Relaxed crystal structures

Ca4Zn2As2Te3 (P-3m1), relaxed in r2SCAN+rVV10:
{"group": "P-3m1", "cell": {"a": 4.307, "c": 18.131}, "sites": [["Te", "1a", 0, 0, 0], ["Ca", "2d", "1/3", "2/3", 0.1043], ["Te", "2d", "2/3", "1/3", 0.2086], ["Ca", "2c", 0, 0, 0.313], ["As", "2d", "1/3", "2/3", 0.4096], ["Zn", "2d", "2/3", "1/3", 0.4497]]}

Mg4Zn2As2Te3 (I-4m2), relaxed in r2SCAN+rVV10:
{"group": "I-4m2", "cell": {"a": 4.284, "c": 32.924}, "sites": [["Zn", "2a", 0, 0, 0], ["Zn", "2b", 0, 0, 0.5], ["As", "4f", 0, 0.5, 0.0434], ["Mg", "4e", 0, 0, 0.0929], ["Te", "4f", 0, 0.5, 0.855], ["Mg", "4e", 0, 0, 0.3025], ["Te", "2c", 0, 0.5, 0.25]]}

Mg4Zn2As2Te3 (P63/mmc), relaxed in r2SCAN+rVV10:
{"group": "P6_3/mmc", "cell": {"a": 4.119, "c": 33.866}, "sites": [["Zn", "4f", "2/3", "1/3", 0.0248], ["As", "4f", "1/3", "2/3", 0.0508], ["Mg", "4e", 0, 0, 0.097], ["Te", "4f", "2/3", "1/3", 0.1481], ["Mg", "4e", 0, 0, 0.199], ["Te", "2c", "1/3", "2/3", 0.25]]}

Mg4Zn2As2Te3 (R-3m), relaxed in r2SCAN+rVV10:
{"group": "R-3m", "cell": {"a": 4.118, "c": 50.807}, "sites": [["Te", "3a", 0, 0, 0], ["Mg", "6c", 0, 0, 0.3673], ["Te", "6c", 0, 0, 0.2654], ["Mg", "6c", 0, 0, 0.4353], ["As", "6c", 0, 0, 0.1328], ["Zn", "6c", 0, 0, 0.1832]]}

Mg9Zn2As4Te5 (R-3m), relaxed in r2SCAN+rVV10:
{"group": "R-3m", "cell": {"a": 4.161, "c": 91.477}, "sites": [["Te", "3a", 0, 0, 0], ["Mg", "6c", 0, 0, 0.3521], ["Te", "6c", 0, 0, 0.2958], ["Mg", "6c", 0, 0, 0.3898], ["As", "6c", 0, 0, 0.0731], ["Mg", "6c", 0, 0, 0.2503], ["Zn", "6c", 0, 0, 0.1022], ["As", "6c", 0, 0, 0.2215], ["Mg", "6c", 0, 0, 0.4624], ["Te", "6c", 0, 0, 0.1479], ["Mg", "3b", 0, 0, 0.5]]}

Mg9Zn3As4Te6 (P3m1), relaxed in r2SCAN+rVV10:
{"group": "P3m1", "cell": {"a": 4.142, "c": 33.889}, "sites": [["Zn", "1c", "2/3", "1/3", 0.0248], ["As", "1b", "1/3", "2/3", 0.0505], ["Mg", "1a", 0, 0, 0.0967], ["Te", "1c", "2/3", "1/3", 0.1475], ["Mg", "1a", 0, 0, 0.1984], ["Te", "1b", "1/3", "2/3", 0.249], ["Mg", "1a", 0, 0, 0.2999], ["Te", "1c", "2/3", "1/3", 0.3504], ["Mg", "1a", 0, 0, 0.4019], ["As", "1b", "1/3", "2/3", 0.4468], ["Mg", "1c", "2/3", "1/3", 0.4739], ["Zn", "1b", "1/3", "2/3", 0.5255], ["As", "1c", "2/3", "1/3", 0.5518], ["Mg", "1a", 0, 0, 0.5985], ["Te", "1b", "1/3", "2/3", 0.6493], ["Mg", "1a", 0, 0, 0.7001], ["Te", "1c", "2/3", "1/3", 0.7508], ["Mg", "1a", 0, 0, 0.8017], ["Te", "1b", "1/3", "2/3", 0.8523], ["Mg", "1a", 0, 0, 0.9034], ["As", "1c", "2/3", "1/3", 0.9492], ["Zn", "1b", "1/3", "2/3", 0.9751]]}

Mg9Zn2As4Te5 (I-4m2), relaxed in r2SCAN+rVV10:
{"group": "I-4m2", "cell": {"a": 4.352, "c": 58.403}, "sites": [["Mg", "2a", 0, 0, 0], ["Te", "4f", 0, 0.5, 0.0291], ["Mg", "4e", 0, 0, 0.558], ["As", "4f", 0, 0.5, 0.5854], ["Mg", "4e", 0, 0, 0.1104], ["Zn", "4e", 0, 0, 0.6104], ["As", "4f", 0, 0.5, 0.1355], ["Mg", "4e", 0, 0, 0.6629], ["Te", "4f", 0, 0.5, 0.6918], ["Mg", "4e", 0, 0, 0.2209], ["Te", "2c", 0, 0.5, 0.25]]}
